Relaxed surfaces of Cd8AlAg15MgGe7Se32 (P1)

Miller indices refer to the conventional cell with roughly a = 11.7 Å, b = 11.7 Å, c = 12.0 Å, alpha = 90.0°, beta = 90.0°, gamma = 90.0°. A slab's termination, or an adsorbate's site, needn't be the most stable one. Unless it was free, the lattice is the bulk crystal's, which may come from another functional.

A (01-1) slab (30 Ag, 2 Al, 16 Cd, 14 Ge, 2 Mg and 64 Se atoms), relaxed in r2SCAN with the first 64 atoms held:
128
Lattice="11.7874 0 0 0.0037 16.9422 0 0 0 29.513" pbc="T T F"
Se 1.356 4.418 11.417
Se 7.284 4.488 11.432
Ag 2.897 6.539 11.543
Se 7.511 8.834 11.529
Cd 8.878 2.25 11.584
Mg 2.912 2.331 11.59
Ag 8.893 6.599 11.571
Se 1.587 8.819 11.556
Ge 2.938 10.791 11.584
Ge 8.851 10.807 11.593
Se 1.615 12.774 11.613
Se 7.5 12.774 11.649
Ag 2.962 15.06 11.584
Ag 8.82 15.063 11.604
Se 1.367 0.222 11.732
Se 7.248 0.203 11.715
Se 4.299 10.906 13.544
Se 10.183 10.907 13.573
Ge 0.015 0.273 13.703
Al 5.91 0.275 13.687
Se 4.48 2.249 13.661
Se 10.467 2.251 13.747
Ag 0.037 4.505 13.688
Cd 5.86 4.48 13.695
Cd 5.921 8.795 13.664
Cd 11.784 8.76 13.715
Ag 0.019 12.987 13.692
Ag 5.887 13.037 13.739
Se 10.46 15.247 13.659
Se 4.537 15.269 13.66
Se 4.275 6.628 13.82
Se 10.201 6.584 13.846
Se 1.344 0.357 15.681
Se 7.23 0.361 15.667
Ag 2.943 2.439 15.791
Ag 8.857 2.379 15.821
Se 1.604 4.717 15.789
Se 7.505 4.68 15.798
Ge 2.949 6.671 15.85
Ge 8.835 6.709 15.791
Se 7.458 8.647 15.847
Ag 2.974 10.923 15.82
Ag 8.813 10.902 15.828
Cd 2.972 15.146 15.769
Cd 8.813 15.201 15.806
Se 1.625 8.651 15.859
Se 1.356 13.002 15.96
Se 7.23 13 16.015
Se 4.318 6.787 17.788
Se 10.149 6.77 17.774
Ag 5.903 0.41 17.909
Ag 11.767 0.4 17.935
Cd 11.787 4.646 17.944
Ag 11.786 8.835 17.943
Se 10.449 11.124 17.885
Ge 0.005 13.093 17.917
Ge 5.85 13.113 17.949
Se 10.449 15.062 17.948
Cd 5.873 4.608 17.994
Ag 5.876 8.912 17.965
Se 4.495 11.155 17.963
Se 4.544 15.096 17.975
Se 4.272 2.468 18.076
Se 10.19 2.505 18.091
Se 1.425 8.601 6.767
Se 7.313 8.585 6.763
Se 7.568 16.838 7.031
Se 1.688 16.868 7.068
Se 1.488 13.077 7.329
Se 7.381 13.054 7.358
Se 1.196 4.384 7.454
Se 7.048 4.374 7.517
Cd 8.456 6.649 7.934
Cd 2.568 6.658 7.927
Ag 8.274 10.632 7.877
Ag 2.366 10.662 7.867
Ag 2.469 2.197 8.015
Ag 8.312 2.169 7.984
Ge 2.567 14.988 8.026
Ge 8.455 14.981 8.022
Ag 0.446 8.681 9.136
Ag 6.322 8.692 9.126
Ag 0.325 0.31 9.271
Ag 6.258 0.303 9.268
Se 10.462 2.393 9.441
Se 4.44 15.117 9.372
Se 10.322 15.109 9.378
Ge 5.802 4.408 9.495
Ge 11.755 4.409 9.451
Se 10.564 6.472 9.545
Cd 11.718 12.729 9.523
Se 4.55 2.37 9.558
Se 4.656 6.49 9.58
Se 4.309 10.584 9.637
Se 10.216 10.586 9.644
Cd 5.821 12.728 9.556
Se 1.405 13.226 19.849
Se 7.656 0.494 19.926
Se 7.325 13.346 19.859
Se 1.667 0.509 19.974
Ge 2.899 2.556 20.049
Se 1.676 4.616 20.027
Mg 2.809 11.08 19.991
Cd 8.791 11.118 19.998
Ge 8.813 2.579 20.057
Se 7.503 4.588 20.089
Se 1.486 8.771 20.134
Se 7.397 8.858 20.131
Ag 3.384 6.691 20.318
Ag 9.086 6.719 20.28
Ag 3.267 15.253 20.331
Ag 9.408 15.287 20.367
Cd 5.553 0.393 21.487
Ag 11.324 4.798 21.48
Ge 11.408 8.935 21.504
Al 5.513 8.956 21.495
Cd 11.382 0.361 21.643
Ag 5.36 4.842 21.607
Cd 5.394 13.243 21.648
Ag 11.29 13.321 21.638
Se 4.138 2.574 22.043
Se 10.022 2.635 22.068
Se 4.31 10.9 22.096
Se 10.393 10.881 22.188
Se 10.533 7.055 22.447
Se 4.62 7.12 22.542
Se 4.422 15.345 22.658
Se 10.269 15.32 22.779

A (01-1) slab (30 Ag, 2 Al, 16 Cd, 14 Ge, 2 Mg and 64 Se atoms), relaxed in r2SCAN with the first 64 atoms held:
128
Lattice="11.7874 0 0 0.0037 16.9422 0 0 0 29.5415" pbc="T T F"
Se 1.347 8.559 11.464
Se 7.233 8.564 11.45
Ag 2.973 2.184 11.603
Ag 8.812 2.163 11.611
Cd 2.971 6.407 11.552
Cd 8.812 6.461 11.589
Ag 2.946 10.641 11.575
Ag 8.859 10.582 11.605
Se 1.607 12.919 11.572
Se 7.508 12.883 11.582
Ge 2.952 14.874 11.633
Ge 8.838 14.912 11.574
Se 7.461 16.85 11.63
Se 1.628 16.853 11.642
Se 1.355 4.263 11.743
Se 7.229 4.26 11.799
Se 4.321 14.989 13.571
Se 10.151 14.973 13.557
Ag 11.785 0.095 13.726
Ag 5.875 0.172 13.748
Se 4.494 2.415 13.746
Se 10.448 2.384 13.668
Ge 0.004 4.354 13.7
Ge 5.849 4.374 13.732
Se 10.448 6.322 13.731
Ag 5.906 8.612 13.692
Ag 11.77 8.603 13.718
Cd 0.002 12.849 13.728
Se 4.543 6.356 13.759
Cd 5.876 12.81 13.777
Se 4.275 10.67 13.859
Se 10.193 10.707 13.874
Se 1.356 4.418 15.667
Se 7.284 4.488 15.683
Cd 8.878 2.25 15.834
Mg 2.912 2.331 15.84
Ag 2.897 6.539 15.793
Ag 8.893 6.599 15.821
Se 1.587 8.819 15.806
Se 7.511 8.834 15.78
Ge 2.938 10.791 15.834
Ge 8.851 10.807 15.843
Ag 2.962 15.06 15.834
Se 1.615 12.774 15.863
Se 7.5 12.774 15.9
Ag 8.82 15.063 15.854
Se 1.367 0.222 15.982
Se 7.248 0.203 15.965
Se 4.299 10.906 17.794
Se 10.183 10.907 17.824
Al 5.91 0.275 17.937
Se 4.48 2.249 17.912
Ag 0.037 4.505 17.938
Cd 5.86 4.48 17.945
Cd 5.921 8.795 17.914
Ag 0.019 12.987 17.942
Se 10.46 15.247 17.909
Se 4.537 15.269 17.91
Ge 0.015 0.273 17.953
Se 10.467 2.251 17.997
Cd 11.784 8.76 17.965
Ag 5.887 13.037 17.99
Se 4.275 6.628 18.07
Se 10.201 6.584 18.096
Se 1.429 12.596 6.776
Se 1.635 4 7.025
Se 7.595 4.079 7.131
Se 7.321 12.722 7.073
Se 1.46 0.213 7.337
Se 7.365 0.294 7.306
Se 7.075 8.512 7.384
Se 1.181 8.478 7.481
Ag 2.292 14.706 7.81
Mg 2.506 10.674 7.909
Ag 8.305 14.909 7.9
Ge 2.526 2.146 8.008
Ge 8.476 2.189 8.034
Ag 2.451 6.261 7.985
Ag 8.364 6.4 8.019
Cd 8.507 10.608 7.979
Ag 0.486 12.724 9.151
Ag 0.356 4.385 9.269
Ag 6.23 4.489 9.32
Cd 6.02 12.73 9.295
Se 4.398 2.314 9.365
Se 10.324 2.255 9.42
Al 5.897 8.503 9.435
Se 4.562 6.503 9.462
Se 10.496 6.463 9.498
Ge 11.768 8.495 9.496
Se 4.533 10.516 9.492
Cd 11.728 16.81 9.549
Cd 5.828 16.923 9.512
Se 10.591 10.565 9.607
Se 4.254 14.803 9.599
Se 10.234 14.661 9.655
Se 1.366 0.466 19.912
Se 7.248 0.479 19.91
Se 1.723 4.578 19.971
Se 7.562 4.571 19.999
Ge 8.791 6.658 20.036
Se 7.52 8.687 20.048
Cd 2.905 15.276 19.975
Cd 8.765 15.329 20.013
Ge 2.903 6.627 20.093
Se 1.657 8.671 20.069
Se 1.486 12.886 20.16
Se 7.382 12.903 20.182
Ag 3.295 10.766 20.273
Ag 9.16 10.77 20.3
Ag 3.43 2.346 20.357
Ag 9.241 2.288 20.405
Ag 11.277 8.833 21.517
Ag 5.402 8.87 21.542
Ge 5.507 13.018 21.528
Ge 11.41 13.005 21.518
Cd 11.407 4.382 21.579
Ag 5.321 0.379 21.657
Ag 11.213 0.401 21.685
Cd 5.459 4.353 21.693
Se 9.988 6.648 22.044
Se 4.143 6.674 22.078
Se 4.412 14.915 22.216
Se 10.333 14.916 22.202
Se 4.633 11.134 22.49
Se 10.549 11.119 22.485
Se 4.291 2.4 22.777
Se 10.257 2.474 22.762

A (011) slab (30 Ag, 2 Al, 16 Cd, 14 Ge, 2 Mg and 64 Se atoms), relaxed in r2SCAN with the first 64 atoms held:
128
Lattice="11.7874 0 0 -0.0017 16.9429 0 0 0 29.5169" pbc="T T F"
Se 7.28 5.802 11.541
Se 1.6 10.164 11.45
Se 7.502 10.172 11.487
Ag 5.88 16.582 11.536
Se 1.351 1.857 11.641
Se 7.226 1.913 11.645
Ge 0 3.817 11.612
Ge 5.845 3.849 11.593
Se 1.353 5.784 11.61
Ag 0.033 8.057 11.595
Cd 5.856 8.063 11.62
Cd 11.784 12.316 11.589
Cd 5.869 12.364 11.629
Ag 0.013 16.533 11.585
Se 1.608 14.448 11.731
Se 7.493 14.485 11.732
Se 10.445 3.722 13.579
Se 4.491 3.801 13.551
Ag 2.97 1.652 13.715
Ag 8.809 1.659 13.736
Mg 2.909 5.891 13.701
Ag 2.94 10.094 13.727
Se 10.186 12.395 13.734
Ge 2.932 14.356 13.712
Ge 8.845 14.366 13.697
Se 4.293 16.319 13.659
Se 10.177 16.348 13.66
Cd 8.874 5.882 13.783
Se 4.477 7.959 13.849
Ag 8.853 10.122 13.788
Se 4.269 12.378 13.77
Se 10.463 8.045 13.85
Se 7.505 14.24 15.667
Se 1.581 14.266 15.683
Ag 5.871 3.732 15.793
Se 7.245 5.949 15.833
Se 1.363 5.966 15.814
Ge 0.011 7.938 15.825
Al 5.907 7.922 15.823
Se 1.34 9.918 15.804
Se 7.226 9.904 15.799
Ag 5.9 12.146 15.822
Ag 11.763 12.172 15.833
Cd 5.914 16.372 15.774
Cd 11.778 16.422 15.81
Ag 11.781 3.707 15.869
Se 1.621 1.618 15.987
Se 7.454 1.606 15.99
Se 4.53 7.833 17.769
Se 10.453 7.832 17.791
Ge 8.831 1.489 17.925
Se 4.313 3.487 17.911
Se 10.144 3.473 17.927
Ag 2.955 5.752 17.913
Ag 8.812 5.772 17.91
Cd 8.806 9.976 17.905
Ag 8.886 14.21 17.902
Se 4.269 16.459 17.944
Ge 2.944 1.546 17.966
Cd 2.965 9.937 17.959
Ag 2.891 14.181 17.961
Se 10.195 16.484 17.989
Se 4.537 12.141 18.079
Se 10.442 12.113 18.113
Se 7.394 6.009 6.728
Se 1.543 6.023 6.851
Se 7.132 14.685 6.95
Se 1.195 14.678 7.087
Se 7.423 1.538 7.275
Se 1.416 1.54 7.359
Se 7.659 10.247 7.48
Se 1.758 10.251 7.513
Ag 6.528 3.906 7.834
Cd 6.296 7.978 7.828
Ag 0.561 3.954 7.913
Cd 0.389 7.968 7.985
Ag 6.388 12.468 7.957
Al 6.289 16.57 7.966
Ag 0.447 12.421 8.085
Ge 0.351 16.565 8.06
Ag 8.435 5.95 9.066
Ag 2.534 5.877 9.208
Ag 2.701 14.4 9.212
Ag 8.424 14.372 9.155
Cd 8.845 1.915 9.428
Se 4.408 16.492 9.371
Se 10.279 16.45 9.426
Cd 3.059 1.844 9.517
Se 4.21 8.168 9.526
Ge 8.88 10.193 9.464
Ge 2.991 10.261 9.5
Se 4.281 12.269 9.486
Se 10.08 12.259 9.536
Se 4.55 4.034 9.612
Se 10.069 8.136 9.613
Se 10.405 4.034 9.688
Se 1.573 1.307 19.911
Se 7.526 1.409 19.972
Cd 0.061 3.446 19.992
Cd 5.965 3.551 20.003
Se 1.2 14.131 20.001
Se 7.226 14.069 19.965
Se 1.311 10.039 20.074
Se 7.152 10.042 20.067
Ge 0.022 12.055 20.069
Ge 5.882 12.061 20.051
Se 1.481 5.831 20.155
Se 7.371 5.9 20.151
Ag 5.425 7.972 20.224
Ag 11.438 7.958 20.249
Cd 5.706 16.335 20.225
Ag 11.318 16.352 20.402
Ge 9.231 5.75 21.514
Ge 3.329 5.751 21.532
Ag 9.277 9.875 21.526
Mg 3.252 14.189 21.528
Ag 3.417 9.886 21.576
Ag 9.505 1.423 21.739
Ag 3.513 1.522 21.671
Cd 9.291 14.29 21.665
Se 10.616 12.015 22.099
Se 4.677 12.107 22.075
Se 10.334 3.848 22.217
Se 4.458 3.856 22.243
Se 4.419 16.204 22.441
Se 4.215 7.611 22.515
Se 10.112 7.622 22.477
Se 10.39 16.269 22.803

A (10-1) slab (30 Ag, 2 Al, 16 Cd, 14 Ge, 2 Mg and 64 Se atoms), relaxed in r2SCAN with the first 64 atoms held:
128
Lattice="11.7888 0 0 -0.0032 16.9409 0 0 0 29.5275" pbc="T T F"
Se 1.364 12.515 11.417
Se 7.253 12.471 11.443
Ag 2.942 1.867 11.612
Ag 8.826 1.858 11.634
Se 1.605 4.163 11.591
Se 7.507 4.16 11.65
Ge 2.913 6.149 11.585
Ge 8.835 6.144 11.61
Se 1.603 8.136 11.561
Se 7.49 8.112 11.571
Ag 2.935 10.417 11.612
Ag 8.842 10.373 11.576
Mg 2.94 14.588 11.575
Cd 8.813 14.668 11.577
Se 1.377 16.691 11.74
Se 7.213 16.748 11.741
Se 4.294 6.04 13.519
Se 10.188 6.029 13.576
Ag 11.767 12.429 13.644
Se 4.513 1.699 13.687
Se 10.486 1.674 13.683
Ag 5.881 3.92 13.72
Ag 0.022 3.952 13.682
Cd 5.894 8.191 13.717
Cd 11.783 8.18 13.722
Ag 5.883 12.454 13.686
Se 4.485 14.686 13.664
Se 10.433 14.685 13.749
Ge 0.004 16.63 13.684
Al 5.876 16.687 13.717
Se 10.191 10.335 13.848
Se 4.297 10.348 13.861
Se 1.326 16.595 15.717
Se 7.238 16.571 15.667
Cd 8.804 1.745 15.818
Cd 2.994 1.842 15.817
Ag 2.979 6.03 15.808
Ag 8.825 6.026 15.838
Ge 2.98 10.245 15.832
Ge 8.838 10.243 15.817
Se 1.552 12.204 15.781
Se 7.503 12.222 15.761
Cd 2.956 14.478 15.785
Ag 8.815 14.503 15.824
Se 1.61 8.298 15.875
Se 7.48 8.285 15.872
Se 1.345 3.948 15.963
Se 7.229 3.939 15.985
Se 4.291 10.17 17.812
Se 10.166 10.151 17.802
Ge 11.786 3.85 17.928
Se 4.511 5.79 17.947
Se 10.443 5.814 17.905
Cd 5.956 12.273 17.94
Ag 5.945 16.584 17.918
Se 4.547 1.866 18.006
Se 10.439 1.884 17.961
Ge 5.891 3.838 17.956
Ag 0 8.083 17.961
Ag 5.868 8.057 17.967
Cd 11.721 12.309 17.97
Ag 11.745 16.556 17.994
Se 4.328 14.468 18.086
Se 10.16 14.462 18.098
Se 7.31 8.368 6.733
Se 1.464 8.37 6.843
Se 7.53 0.074 7.011
Se 1.66 0.16 7.108
Se 7.395 3.882 7.311
Se 1.456 3.912 7.376
Se 1.195 12.57 7.446
Se 7.011 12.578 7.452
Ag 8.274 6.322 7.848
Cd 2.508 6.331 7.888
Cd 8.433 10.345 7.892
Ge 8.431 1.932 7.985
Ge 2.617 2.001 8.047
Cd 2.604 10.381 8.018
Ag 8.328 14.744 7.954
Ag 2.457 14.783 8.012
Ag 0.381 8.32 9.212
Ag 6.473 8.342 9.154
Ag 0.332 16.59 9.315
Ag 6.303 16.631 9.295
Se 4.458 1.85 9.402
Se 10.283 1.774 9.364
Se 10.45 14.54 9.437
Cd 5.904 4.194 9.547
Se 10.532 10.49 9.526
Ge 11.757 12.538 9.463
Ge 5.854 12.552 9.501
Se 4.557 14.576 9.531
Cd 11.58 4.142 9.626
Se 10.194 6.349 9.631
Se 4.688 10.463 9.606
Se 4.4 6.38 9.666
Se 1.412 3.695 19.829
Se 7.241 3.633 19.905
Se 1.709 16.459 19.94
Cd 8.706 5.822 20.013
Se 1.672 12.308 19.975
Ge 2.862 14.382 20.048
Se 7.608 16.445 19.971
Mg 2.916 5.793 20.068
Se 1.522 8.115 20.115
Se 7.367 8.118 20.135
Se 7.522 12.349 20.076
Ge 8.789 14.383 20.079
Ag 9.069 10.2 20.343
Ag 3.327 1.76 20.429
Ag 9.236 1.75 20.377
Ag 3.333 10.216 20.407
Al 5.483 8.005 21.54
Ge 11.436 8 21.474
Ag 11.33 12.152 21.457
Ag 11.266 3.669 21.601
Ag 5.377 12.108 21.566
Cd 5.52 16.624 21.594
Cd 11.396 16.619 21.589
Ag 5.241 3.725 21.674
Se 4.13 14.348 21.994
Se 10.053 14.328 22.049
Se 4.319 6.098 22.151
Se 10.374 6.082 22.158
Se 10.602 9.889 22.445
Se 4.663 9.887 22.583
Se 10.277 1.642 22.718
Se 4.386 1.603 22.753
